Relaxed structures from a DFT study of O2 on S's site in free-standing monolayer 2H-MoS2

They can include metastable forms and reference structures, such as a clean host or a free molecule. Learned potentials proposed many of the starting structures, and made any amorphous part.

A slab (Mo36O2S71, charge +2), relaxed in r2SCAN+rVV10:
109
Lattice="19.0338 0 0 -9.5169 16.4837 0 0 0 19" pbc="T T F"
S -0.008 1.817 7.689
S 3.162 1.839 7.848
S 12.694 1.832 7.845
S 15.851 1.846 7.825
S 11.111 4.573 7.846
S 9.522 7.32 7.841
S 12.695 7.319 7.845
S -4.754 10.059 7.844
S 7.929 10.063 7.833
S 11.106 10.061 7.826
S -6.342 12.804 7.816
S -3.169 12.807 7.838
S 6.337 12.805 7.82
S 9.515 12.8 7.807
S -7.933 15.544 7.782
S 7.922 15.538 7.771
S -4.751 15.557 7.822
S -1.589 15.564 7.845
S 1.582 15.559 7.844
S 4.748 15.557 7.818
S 6.324 1.844 7.87
S 9.514 1.83 7.853
S -1.539 4.581 7.948
S 4.769 4.59 7.881
S 7.941 4.574 7.854
S 14.288 4.585 7.861
S -3.16 7.308 7.884
S 3.164 7.336 7.92
S 6.345 7.326 7.868
S -1.582 10.046 7.881
S 1.577 10.047 7.9
S 4.756 10.061 7.866
S -0.001 12.802 7.859
S 3.164 12.798 7.851
S 0.011 7.256 7.991
S 1.606 4.57 8.076
Mo 19.011 0.016 9.292
Mo 1.502 2.571 9.404
Mo 7.93 2.745 9.414
Mo 11.11 2.741 9.405
Mo 14.286 2.743 9.407
Mo 17.467 2.677 9.361
Mo 4.737 2.758 9.438
Mo 6.376 5.493 9.426
Mo 9.529 5.491 9.404
Mo 12.688 5.491 9.407
Mo 7.944 8.244 9.405
Mo 11.107 8.239 9.395
Mo 14.269 8.236 9.415
Mo 4.78 8.253 9.447
Mo -3.182 10.986 9.408
Mo -0.007 10.985 9.438
Mo 3.176 10.984 9.43
Mo 6.356 10.993 9.397
Mo 9.52 10.984 9.379
Mo 12.684 10.985 9.386
Mo -4.766 13.729 9.381
Mo -1.593 13.731 9.403
Mo 1.587 13.731 9.407
Mo 4.764 13.731 9.386
Mo 7.933 13.731 9.359
Mo 11.095 13.729 9.359
Mo -6.357 16.461 9.366
Mo -3.183 16.476 9.399
Mo -0.002 16.479 9.403
Mo 3.178 16.478 9.392
Mo 6.358 16.473 9.356
Mo 3.279 5.54 9.509
Mo 15.849 5.484 9.452
Mo -1.611 8.241 9.469
Mo 1.58 8.258 9.496
Mo -0.005 5.493 9.65
O -0.052 1.712 10.398
S 3.13 1.773 10.948
S 15.902 1.796 10.937
O 0.978 3.816 10.923
S 11.1 10.077 10.945
S -6.363 12.824 10.933
S 6.363 12.835 10.94
S 9.517 12.824 10.922
S -7.982 15.583 10.897
S -4.779 15.551 10.939
S 4.781 15.566 10.933
S 7.961 15.585 10.898
S 6.339 1.814 10.969
S 9.522 1.823 10.964
S 12.7 1.817 10.959
S -1.672 4.5 11.033
S 4.848 4.564 11.021
S 7.964 4.572 10.975
S 11.108 4.572 10.964
S 14.25 4.562 10.98
S -3.216 7.325 11.007
S 6.389 7.333 10.981
S 9.531 7.327 10.959
S 12.677 7.325 10.963
S -4.777 10.08 10.959
S -1.615 10.099 10.995
S 1.585 10.113 11.016
S 4.79 10.102 10.981
S 7.948 10.083 10.952
S -3.19 12.825 10.954
S -0.006 12.835 10.972
S 3.185 12.833 10.964
S -1.595 15.564 10.958
S 1.592 15.568 10.957
S -0.073 7.419 11.086
S 3.221 7.412 11.064
S 1.815 5.133 11.311

A slab (Mo36O2S71, charge +2), relaxed in r2SCAN+rVV10:
109
Lattice="19.0338 0 0 -9.5169 16.4837 0 0 0 19" pbc="T T F"
S -0.021 1.811 7.186
S 3.19 1.828 7.35
S -1.618 4.561 7.349
S 6.351 1.83 7.423
S 9.518 1.833 7.44
S 12.686 1.833 7.429
S 15.852 1.836 7.374
S 1.598 4.575 7.365
S 4.792 4.574 7.387
S 7.942 4.578 7.434
S 11.102 4.578 7.442
S 14.262 4.581 7.418
S -3.177 7.322 7.42
S 6.352 7.327 7.429
S 9.52 7.324 7.444
S 12.687 7.324 7.44
S -0.005 7.358 7.373
S 3.182 7.353 7.388
S -4.76 10.07 7.437
S -1.59 10.081 7.422
S 1.587 10.084 7.418
S 4.764 10.08 7.426
S 7.934 10.069 7.436
S 11.104 10.067 7.44
S -6.344 12.814 7.426
S -3.172 12.818 7.431
S -0.002 12.824 7.431
S 3.171 12.821 7.428
S 6.345 12.817 7.424
S 9.517 12.809 7.42
S -7.941 15.555 7.371
S -4.75 15.56 7.404
S -1.584 15.567 7.432
S 1.582 15.568 7.433
S 4.748 15.563 7.408
S 7.934 15.552 7.372
Mo 1.522 2.674 8.83
Mo 3.155 0.01 8.923
Mo 15.877 0.004 8.93
Mo -0.005 0.073 8.863
Mo -1.521 2.706 8.858
Mo 4.736 2.75 8.946
Mo -0.028 5.495 8.886
Mo 3.197 5.501 8.912
Mo 1.586 8.232 8.949
Mo 6.336 0 8.973
Mo 9.516 0.002 8.988
Mo 12.695 0 8.976
Mo 7.925 2.747 8.987
Mo 11.108 2.745 8.991
Mo 14.294 2.747 8.962
Mo -3.159 5.47 8.954
Mo 6.343 5.487 8.975
Mo 9.518 5.493 8.997
Mo 12.694 5.49 8.99
Mo -4.754 8.237 8.986
Mo -1.581 8.236 8.96
Mo 4.756 8.243 8.971
Mo 7.93 8.241 8.992
Mo 11.106 8.239 8.997
Mo -3.171 10.986 8.984
Mo 0 10.989 8.978
Mo 3.173 10.989 8.978
Mo 6.348 10.991 8.984
Mo 9.518 10.993 8.987
Mo 12.686 10.991 8.988
Mo -7.937 13.748 8.959
Mo -4.764 13.743 8.974
Mo -1.59 13.737 8.985
Mo 1.588 13.735 8.984
Mo 4.763 13.742 8.973
Mo 7.937 13.749 8.96
O 0.003 1.825 9.908
S 1.563 4.524 10.348
S 3.08 1.845 10.462
S 6.31 1.836 10.519
S 9.513 1.831 10.542
S 12.716 1.83 10.528
S 15.946 1.837 10.468
S -1.534 4.508 10.462
S 4.729 4.573 10.507
S 7.92 4.576 10.542
S 11.11 4.574 10.546
S 14.301 4.566 10.523
S -3.152 7.3 10.516
S 0.005 7.286 10.491
S 3.161 7.3 10.503
S 6.333 7.32 10.532
S 9.515 7.326 10.548
S 12.699 7.321 10.545
S -4.755 10.071 10.538
S -1.581 10.06 10.528
S 1.585 10.054 10.521
S 4.756 10.07 10.532
S 7.93 10.078 10.541
S 11.103 10.079 10.544
S -6.356 12.84 10.525
S -3.18 12.824 10.533
S 0 12.817 10.535
S 3.179 12.821 10.531
S 6.355 12.838 10.524
S 9.517 12.842 10.521
S -7.976 15.634 10.465
S -4.79 15.587 10.509
S -1.597 15.571 10.535
S 1.593 15.569 10.536
S 4.786 15.583 10.512
S 7.974 15.631 10.471
O 1.545 4.494 11.814

A slab (Mo36O2S71), relaxed in r2SCAN+rVV10:
109
Lattice="19.0338 0 0 -9.5169 16.4837 0 0 0 19" pbc="T T F"
S -0.02 1.813 7.183
S 3.185 1.83 7.337
S -1.616 4.559 7.336
S 6.346 1.831 7.402
S 9.517 1.832 7.416
S 12.688 1.833 7.404
S 15.855 1.837 7.354
S 1.597 4.572 7.35
S 4.785 4.571 7.374
S 7.939 4.576 7.414
S 11.102 4.577 7.418
S 14.265 4.578 7.397
S -3.176 7.318 7.399
S 3.179 7.347 7.374
S 6.35 7.325 7.409
S 9.519 7.323 7.42
S 12.687 7.323 7.416
S -0.004 7.35 7.36
S -4.762 10.068 7.413
S -1.591 10.077 7.403
S 1.586 10.081 7.4
S 4.763 10.078 7.406
S 7.933 10.069 7.413
S 11.103 10.067 7.415
S -6.348 12.815 7.401
S -3.174 12.818 7.408
S -0.002 12.823 7.409
S 3.171 12.821 7.405
S 6.347 12.818 7.399
S 9.517 12.809 7.394
S -7.942 15.556 7.352
S -4.754 15.561 7.385
S -1.586 15.568 7.409
S 1.583 15.569 7.409
S 4.751 15.563 7.384
S 7.935 15.553 7.351
Mo -0.007 0.068 8.85
Mo -1.521 2.703 8.849
Mo 1.519 2.676 8.829
Mo 3.155 0.01 8.909
Mo 15.877 0.005 8.912
Mo 4.735 2.746 8.935
Mo 14.293 2.746 8.944
Mo -0.026 5.488 8.881
Mo 3.195 5.496 8.908
Mo 15.872 5.468 8.939
Mo -1.581 8.233 8.945
Mo 1.584 8.233 8.938
Mo 7.941 13.748 8.941
Mo 11.091 13.748 8.941
Mo 6.333 0 8.955
Mo 9.515 0 8.968
Mo 12.697 0.001 8.955
Mo 7.925 2.745 8.968
Mo 11.108 2.744 8.971
Mo 6.342 5.486 8.959
Mo 9.518 5.491 8.976
Mo 12.694 5.489 8.969
Mo -4.755 8.233 8.966
Mo 4.754 8.241 8.955
Mo 7.93 8.24 8.971
Mo 11.105 8.239 8.975
Mo -6.347 10.991 8.967
Mo -3.175 10.986 8.965
Mo -0.002 10.987 8.96
Mo 3.174 10.989 8.96
Mo 6.348 10.993 8.964
Mo 9.517 10.991 8.965
Mo -4.768 13.74 8.954
Mo -1.59 13.737 8.965
Mo 1.587 13.737 8.963
Mo 4.765 13.741 8.953
O 0 1.82 9.918
S 1.563 4.516 10.345
S 3.082 1.839 10.459
S 6.312 1.833 10.508
S 9.515 1.829 10.525
S 12.715 1.829 10.513
S 15.943 1.834 10.46
S -1.54 4.503 10.456
S 4.733 4.568 10.498
S 7.922 4.574 10.526
S 11.11 4.573 10.529
S 14.298 4.564 10.51
S -3.155 7.298 10.505
S 0.003 7.286 10.482
S 3.161 7.302 10.494
S 6.335 7.32 10.517
S 9.515 7.325 10.531
S 12.697 7.32 10.527
S -4.758 10.069 10.522
S -1.585 10.06 10.512
S 1.585 10.058 10.507
S 4.758 10.072 10.516
S 7.93 10.078 10.524
S 11.102 10.078 10.526
S -6.36 12.84 10.51
S -3.182 12.824 10.516
S -0.001 12.818 10.518
S 3.18 12.824 10.514
S 6.358 12.84 10.509
S 9.516 12.84 10.507
S -7.977 15.631 10.457
S -4.792 15.584 10.495
S -1.598 15.571 10.518
S 1.594 15.57 10.517
S 4.787 15.582 10.496
S 7.973 15.629 10.461
O 1.55 4.501 11.817

A slab (Mo36O2S71), relaxed in r2SCAN+rVV10:
109
Lattice="19.0338 0 0 -9.5169 16.4837 0 0 0 19" pbc="T T F"
S 0.029 1.835 7.666
S -6.35 12.799 7.736
S -3.167 12.812 7.741
S 6.342 12.81 7.749
S 9.509 12.793 7.737
S -7.941 15.548 7.719
S -4.744 15.556 7.741
S 7.931 15.552 7.72
S 3.14 1.845 7.824
S 6.315 1.85 7.816
S 9.509 1.839 7.796
S 12.699 1.84 7.787
S 15.888 1.856 7.771
S -1.565 4.567 7.808
S 7.912 4.569 7.819
S 11.097 4.569 7.799
S 14.281 4.569 7.793
S -3.172 7.295 7.781
S 0.007 7.331 7.787
S 3.164 7.306 7.818
S 6.333 7.296 7.812
S 9.507 7.301 7.791
S 12.685 7.302 7.78
S -4.762 10.048 7.754
S 7.923 10.045 7.768
S 11.097 10.044 7.759
S -1.586 10.071 7.752
S 1.59 10.066 7.778
S 4.757 10.061 7.774
S 0.004 12.824 7.754
S 3.174 12.821 7.759
S -1.585 15.578 7.767
S 1.588 15.578 7.77
S 4.758 15.573 7.753
S 4.728 4.577 7.856
S 1.587 4.515 7.997
Mo 19.019 0.019 9.247
Mo 12.699 -0.001 9.325
Mo -1.516 2.69 9.314
Mo 14.296 2.741 9.344
Mo 12.691 5.481 9.349
Mo 7.928 8.23 9.346
Mo 11.1 8.227 9.333
Mo 14.273 8.227 9.326
Mo -1.596 8.256 9.323
Mo -3.178 10.985 9.302
Mo -0.004 10.997 9.314
Mo 3.175 10.997 9.324
Mo 6.347 10.988 9.319
Mo 9.513 10.975 9.31
Mo 12.684 10.975 9.303
Mo -4.761 13.717 9.291
Mo -1.588 13.733 9.308
Mo 1.589 13.739 9.315
Mo 4.766 13.739 9.308
Mo 7.936 13.73 9.293
Mo 11.091 13.72 9.286
Mo -6.343 16.433 9.295
Mo -3.179 16.47 9.328
Mo 0 16.481 9.333
Mo 6.361 16.482 9.297
Mo 1.496 2.588 9.433
Mo 4.731 2.736 9.399
Mo 7.924 2.738 9.367
Mo 11.108 2.739 9.351
Mo 3.19 5.535 9.445
Mo 6.336 5.479 9.39
Mo 9.513 5.482 9.361
Mo 15.866 5.468 9.352
Mo -0.036 5.555 9.398
Mo 1.58 8.254 9.354
Mo 4.758 8.252 9.354
O -0.057 1.695 10.377
S -6.356 12.814 10.847
S -7.97 15.564 10.834
S 7.959 15.581 10.839
S 3.17 1.685 10.896
S 6.339 1.797 10.918
S 9.523 1.814 10.906
S 12.709 1.817 10.896
S 15.922 1.807 10.88
S -1.57 4.515 10.909
S 7.937 4.564 10.93
S 11.109 4.567 10.91
S 14.281 4.563 10.908
S -3.175 7.321 10.887
S 6.347 7.335 10.918
S 9.52 7.324 10.903
S 12.691 7.322 10.892
S -0.049 7.409 10.92
S 3.19 7.404 10.947
S -4.762 10.072 10.864
S -1.6 10.094 10.869
S 1.581 10.104 10.885
S 4.765 10.1 10.888
S 7.933 10.079 10.88
S 11.103 10.072 10.87
S -3.18 12.813 10.855
S -0.003 12.826 10.868
S 3.18 12.833 10.871
S 6.356 12.831 10.862
S 9.516 12.816 10.852
S -4.765 15.523 10.861
S -1.59 15.551 10.878
S 1.595 15.562 10.879
S 4.783 15.568 10.865
S 4.754 4.56 10.971
S 1.539 5.037 11.194
O 1.383 3.483 11.334

A slab (Mo36O2S71, charge +1, net moment 1 μB), relaxed in r2SCAN+rVV10:
109
Lattice="19.0338 0 0 -9.5169 16.4837 0 0 0 19" pbc="T T F"
S 0.028 1.835 7.668
S -6.347 12.802 7.748
S 9.511 12.795 7.748
S -7.937 15.549 7.729
S 7.93 15.552 7.728
S 3.145 1.846 7.837
S 9.509 1.843 7.806
S 12.696 1.842 7.796
S 6.319 1.852 7.826
S 15.884 1.856 7.781
S -1.565 4.572 7.817
S 7.914 4.575 7.828
S 11.098 4.574 7.808
S 14.28 4.574 7.803
S -3.171 7.304 7.792
S 0.008 7.342 7.8
S 3.169 7.316 7.83
S 6.337 7.303 7.821
S 9.509 7.306 7.801
S 12.685 7.308 7.79
S 7.925 10.05 7.778
S 11.098 10.049 7.768
S -4.761 10.055 7.764
S -1.586 10.08 7.762
S 1.592 10.075 7.787
S 4.759 10.066 7.784
S -3.166 12.817 7.752
S 0.004 12.829 7.764
S 3.173 12.825 7.768
S 6.342 12.812 7.759
S -4.741 15.558 7.752
S -1.584 15.581 7.776
S 1.586 15.58 7.779
S 4.755 15.574 7.761
S 4.733 4.583 7.866
S 1.593 4.523 8.015
Mo -0.012 0.018 9.251
Mo 9.517 0 9.342
Mo 12.699 0.002 9.334
Mo -1.514 2.691 9.319
Mo 11.102 8.232 9.342
Mo 14.274 8.233 9.334
Mo -1.596 8.266 9.332
Mo -3.178 10.991 9.312
Mo -0.003 11.003 9.324
Mo 3.178 11.003 9.333
Mo 6.348 10.992 9.328
Mo 9.516 10.978 9.319
Mo 12.686 10.979 9.313
Mo -4.759 13.721 9.302
Mo -1.587 13.738 9.318
Mo 1.588 13.743 9.325
Mo 4.765 13.741 9.317
Mo 7.937 13.733 9.301
Mo 11.093 13.723 9.294
Mo -6.34 16.437 9.306
Mo -3.177 16.473 9.338
Mo 6.359 16.482 9.304
Mo 1.496 2.594 9.438
Mo 4.734 2.735 9.407
Mo 7.926 2.744 9.375
Mo 11.107 2.743 9.359
Mo 14.294 2.743 9.351
Mo 6.338 5.485 9.399
Mo 9.515 5.487 9.37
Mo 12.693 5.487 9.357
Mo 15.869 5.475 9.359
Mo -0.031 5.562 9.403
Mo 7.931 8.236 9.355
Mo 1.58 8.263 9.362
Mo 4.762 8.258 9.364
Mo 3.197 5.544 9.454
O -0.056 1.698 10.369
S -7.968 15.567 10.841
S 7.96 15.583 10.843
S 3.174 1.69 10.903
S 6.343 1.8 10.925
S 9.523 1.818 10.914
S 12.707 1.82 10.902
S 15.921 1.809 10.878
S -1.568 4.522 10.907
S 7.939 4.57 10.938
S 11.111 4.572 10.917
S 14.282 4.569 10.911
S -3.174 7.329 10.893
S 6.351 7.341 10.926
S 9.522 7.329 10.911
S 12.692 7.328 10.899
S -0.047 7.419 10.926
S -4.761 10.077 10.874
S -1.599 10.102 10.879
S 1.582 10.111 10.893
S 4.767 10.106 10.897
S 7.935 10.084 10.889
S 11.104 10.076 10.88
S -6.354 12.817 10.856
S -3.178 12.818 10.866
S -0.003 12.831 10.878
S 3.18 12.837 10.88
S 6.357 12.834 10.87
S 9.518 12.819 10.86
S -4.762 15.526 10.872
S -1.589 15.555 10.888
S 1.594 15.565 10.888
S 4.781 15.569 10.872
S 4.757 4.565 10.975
S 3.192 7.411 10.952
S 1.536 5.037 11.2
O 1.37 3.481 11.332

A slab (Mo36O2S71, charge +1, net moment 1 μB), relaxed in r2SCAN+rVV10:
109
Lattice="19.0338 0 0 -9.5169 16.4837 0 0 0 19" pbc="T T F"
O 0.018 0.871 7.62
S -0.008 2.416 7.838
S 15.846 1.842 7.925
S 3.18 1.844 8.132
S 12.674 1.846 8.14
S -1.625 4.702 8.126
S -7.86 15.408 8.124
S 7.854 15.412 8.095
S 4.748 15.536 8.13
S 6.356 1.836 8.195
S 9.515 1.837 8.203
S 4.773 4.609 8.22
S 7.932 4.591 8.236
S 11.092 4.594 8.219
S 14.252 4.602 8.165
S 1.638 4.714 8.16
S 12.682 7.331 8.25
S -3.187 7.372 8.221
S 0.002 7.38 8.226
S 3.188 7.37 8.248
S -1.588 10.087 8.245
S 9.514 12.75 8.219
S -6.323 12.759 8.224
S -3.167 12.805 8.228
S -0.001 12.814 8.228
S 3.169 12.804 8.221
S 6.324 12.756 8.214
S -4.738 15.541 8.178
S -1.583 15.558 8.204
S 1.573 15.555 8.182
S 6.348 7.334 8.266
S 9.514 7.326 8.266
S 7.928 10.046 8.269
S 11.101 10.047 8.267
S -4.76 10.066 8.254
S 1.59 10.086 8.251
S 4.759 10.065 8.261
Mo 9.504 16.383 9.517
Mo 15.876 0.066 9.577
Mo 14.342 2.705 9.622
Mo 1.602 2.834 9.637
Mo 17.342 2.788 9.561
Mo 6.342 0 9.745
Mo 12.704 0.008 9.694
Mo 4.748 2.744 9.732
Mo 11.122 2.744 9.743
Mo -0.008 5.517 9.732
Mo 15.851 5.508 9.733
Mo 4.765 13.745 9.746
Mo 7.905 13.703 9.739
Mo -6.368 16.475 9.672
Mo 9.524 0.002 9.75
Mo 7.933 2.743 9.767
Mo 3.178 5.525 9.78
Mo 6.347 5.49 9.8
Mo 9.52 5.484 9.8
Mo 12.695 5.474 9.77
Mo 4.76 8.248 9.824
Mo 7.93 8.229 9.83
Mo 11.106 8.224 9.823
Mo 14.274 8.238 9.805
Mo -1.594 8.253 9.792
Mo 1.588 8.258 9.803
Mo -3.172 10.991 9.803
Mo 0 10.999 9.801
Mo 3.174 10.998 9.806
Mo 6.34 10.977 9.814
Mo 9.513 10.967 9.816
Mo 12.692 10.969 9.813
Mo -4.759 13.729 9.767
Mo -1.586 13.74 9.776
Mo 1.592 13.745 9.766
Mo 11.113 13.688 9.751
O 15.885 1.829 10.638
S -0.071 1.794 10.993
S 3.114 1.831 11.232
S 12.781 1.828 11.24
S -1.607 4.517 11.239
S -7.99 15.592 11.202
S 7.923 15.643 11.168
S 4.831 15.654 11.22
S 6.325 1.825 11.301
S 9.539 1.826 11.307
S 4.744 4.55 11.324
S 11.125 4.546 11.329
S 14.318 4.481 11.261
S 1.561 4.574 11.283
S 7.932 4.554 11.346
S -3.171 7.299 11.338
S -0.011 7.311 11.33
S -6.342 12.826 11.339
S -3.175 12.839 11.339
S 0.007 12.845 11.337
S 6.334 12.846 11.329
S 9.503 12.838 11.329
S 3.186 12.861 11.329
S -4.799 15.593 11.276
S -1.588 15.584 11.311
S 1.621 15.596 11.291
S 3.164 7.327 11.365
S 6.34 7.307 11.377
S 9.522 7.3 11.377
S 12.704 7.285 11.357
S -4.751 10.066 11.367
S -1.585 10.078 11.358
S 1.584 10.088 11.363
S 4.752 10.084 11.376
S 7.927 10.068 11.38
S 11.105 10.061 11.377

A slab (Mo36O2S71, charge +1, net moment 1 μB), relaxed in r2SCAN+rVV10:
109
Lattice="19.0338 0 0 -9.5169 16.4837 0 0 0 19" pbc="T T F"
S -0.02 1.812 7.184
S 3.188 1.829 7.344
S -1.617 4.561 7.344
S 6.349 1.83 7.413
S 9.518 1.833 7.429
S 12.686 1.833 7.418
S 15.853 1.837 7.365
S 1.598 4.574 7.358
S 4.789 4.573 7.381
S 7.941 4.577 7.425
S 11.102 4.578 7.432
S 14.264 4.58 7.409
S -3.176 7.321 7.412
S 6.351 7.326 7.42
S 9.52 7.323 7.433
S 12.688 7.324 7.429
S -0.004 7.355 7.368
S 3.181 7.351 7.382
S -4.76 10.069 7.426
S -1.59 10.079 7.414
S 1.586 10.083 7.41
S 4.763 10.079 7.417
S 7.933 10.069 7.425
S 11.104 10.067 7.429
S -6.345 12.814 7.414
S -3.172 12.818 7.421
S -0.002 12.823 7.421
S 3.171 12.821 7.418
S 6.346 12.817 7.413
S 9.517 12.808 7.408
S -7.941 15.555 7.363
S -4.751 15.56 7.395
S -1.585 15.567 7.422
S 1.582 15.568 7.422
S 4.749 15.563 7.397
S 7.934 15.553 7.363
Mo 1.52 2.675 8.83
Mo 3.156 0.01 8.917
Mo 15.877 0.005 8.922
Mo -0.006 0.071 8.857
Mo -1.52 2.705 8.854
Mo 4.736 2.748 8.941
Mo -0.027 5.492 8.885
Mo 3.197 5.499 8.91
Mo 15.874 5.469 8.948
Mo 1.585 8.233 8.945
Mo 6.335 0 8.965
Mo 9.515 0.001 8.979
Mo 12.696 0.001 8.967
Mo 7.925 2.747 8.978
Mo 11.108 2.745 8.982
Mo 14.293 2.746 8.954
Mo 6.342 5.487 8.967
Mo 9.518 5.492 8.987
Mo 12.694 5.49 8.981
Mo -4.754 8.235 8.978
Mo -1.581 8.235 8.955
Mo 4.755 8.242 8.963
Mo 7.931 8.241 8.982
Mo 11.105 8.239 8.987
Mo -6.347 10.991 8.978
Mo -3.173 10.986 8.976
Mo -0.001 10.988 8.971
Mo 3.174 10.989 8.97
Mo 6.348 10.992 8.974
Mo 9.518 10.991 8.977
Mo -7.939 13.748 8.951
Mo -4.765 13.741 8.965
Mo -1.589 13.737 8.976
Mo 1.587 13.736 8.975
Mo 4.764 13.741 8.964
Mo 7.939 13.749 8.951
O 0.002 1.823 9.912
S 1.564 4.521 10.347
S 3.081 1.842 10.46
S 6.311 1.835 10.514
S 9.514 1.83 10.535
S 12.715 1.83 10.522
S 15.944 1.836 10.464
S -1.536 4.506 10.46
S 4.732 4.571 10.503
S 7.921 4.575 10.535
S 11.109 4.574 10.539
S 14.3 4.566 10.518
S -3.154 7.3 10.512
S 0.005 7.286 10.488
S 3.161 7.301 10.499
S 6.334 7.32 10.525
S 9.515 7.325 10.54
S 12.698 7.321 10.537
S -4.756 10.07 10.532
S -1.583 10.06 10.522
S 1.586 10.056 10.515
S 4.757 10.071 10.525
S 7.93 10.077 10.533
S 11.103 10.078 10.536
S -6.358 12.84 10.518
S -3.181 12.824 10.526
S 0 12.817 10.529
S 3.179 12.822 10.524
S 6.356 12.839 10.517
S 9.517 12.841 10.514
S -7.976 15.632 10.461
S -4.791 15.585 10.503
S -1.597 15.571 10.528
S 1.593 15.569 10.528
S 4.786 15.582 10.505
S 7.973 15.63 10.466
O 1.55 4.498 11.816

A slab (Mo36O2S71), relaxed in HSE06:
109
Lattice="18.902 0 0 -9.451 16.3696 0 0 0 19" pbc="T T F"
S -0.02 1.799 7.197
S 3.163 1.817 7.345
S -1.605 4.526 7.344
S 6.303 1.818 7.408
S 9.452 1.819 7.424
S 12.6 1.82 7.413
S 15.746 1.825 7.363
S 1.585 4.539 7.359
S 4.752 4.54 7.381
S 7.885 4.544 7.421
S 11.025 4.545 7.427
S 14.165 4.546 7.404
S -3.155 7.268 7.406
S -0.005 7.301 7.367
S 3.156 7.296 7.381
S 6.306 7.275 7.416
S 9.453 7.272 7.428
S 12.599 7.272 7.424
S -4.729 9.999 7.421
S -1.581 10.009 7.41
S 1.575 10.012 7.407
S 4.73 10.01 7.413
S 7.878 10 7.421
S 11.026 9.998 7.424
S -6.304 12.726 7.409
S -3.152 12.729 7.416
S -0.002 12.735 7.417
S 3.149 12.733 7.413
S 6.303 12.73 7.408
S 9.451 12.72 7.402
S -7.888 15.448 7.361
S 7.88 15.445 7.361
S -4.72 15.452 7.392
S -1.575 15.46 7.418
S 1.572 15.461 7.418
S 4.717 15.456 7.394
Mo 1.511 2.658 8.832
Mo 3.134 0.009 8.909
Mo 15.766 0.005 8.914
Mo -0.007 0.066 8.853
Mo -1.511 2.685 8.851
Mo 4.703 2.728 8.933
Mo 14.194 2.727 8.944
Mo 15.76 5.43 8.937
Mo -0.026 5.452 8.882
Mo 3.172 5.457 8.908
Mo -1.571 8.177 8.943
Mo 1.572 8.177 8.935
Mo 7.886 13.652 8.941
Mo 11.014 13.652 8.94
Mo 6.289 0 8.954
Mo 9.449 0 8.969
Mo 12.609 0.001 8.957
Mo 7.87 2.726 8.967
Mo 11.031 2.725 8.971
Mo 6.298 5.448 8.957
Mo 9.452 5.454 8.976
Mo 12.606 5.452 8.969
Mo -4.722 8.176 8.965
Mo 4.721 8.185 8.952
Mo 7.875 8.183 8.97
Mo 11.027 8.182 8.975
Mo -3.153 10.91 8.964
Mo -0.002 10.911 8.959
Mo 3.152 10.914 8.959
Mo 6.304 10.917 8.963
Mo 9.451 10.915 8.966
Mo 12.598 10.915 8.967
Mo -4.734 13.645 8.954
Mo -1.579 13.642 8.965
Mo 1.576 13.642 8.964
Mo 4.731 13.646 8.954
O 0 1.806 9.91
S 1.553 4.486 10.34
S 3.065 1.825 10.45
S -1.533 4.476 10.447
S -7.92 15.521 10.449
S 6.268 1.821 10.498
S 9.449 1.817 10.517
S 12.627 1.818 10.505
S 15.83 1.822 10.453
S 4.703 4.537 10.487
S 7.867 4.543 10.516
S 11.032 4.542 10.521
S 14.199 4.534 10.501
S -3.134 7.248 10.495
S 0.001 7.239 10.472
S 3.14 7.255 10.483
S 6.29 7.27 10.507
S 9.449 7.274 10.522
S 12.609 7.27 10.519
S -4.725 10 10.513
S -1.574 9.99 10.503
S 1.574 9.988 10.497
S 4.724 10.002 10.506
S 7.874 10.008 10.515
S 11.025 10.009 10.518
S -3.161 12.735 10.508
S -0.001 12.729 10.51
S 3.158 12.735 10.506
S -6.316 12.751 10.502
S 6.314 12.75 10.501
S 9.451 12.751 10.499
S -4.758 15.475 10.486
S -1.588 15.463 10.51
S 1.583 15.462 10.51
S 4.754 15.474 10.489
S 7.917 15.518 10.454
O 1.542 4.472 11.803
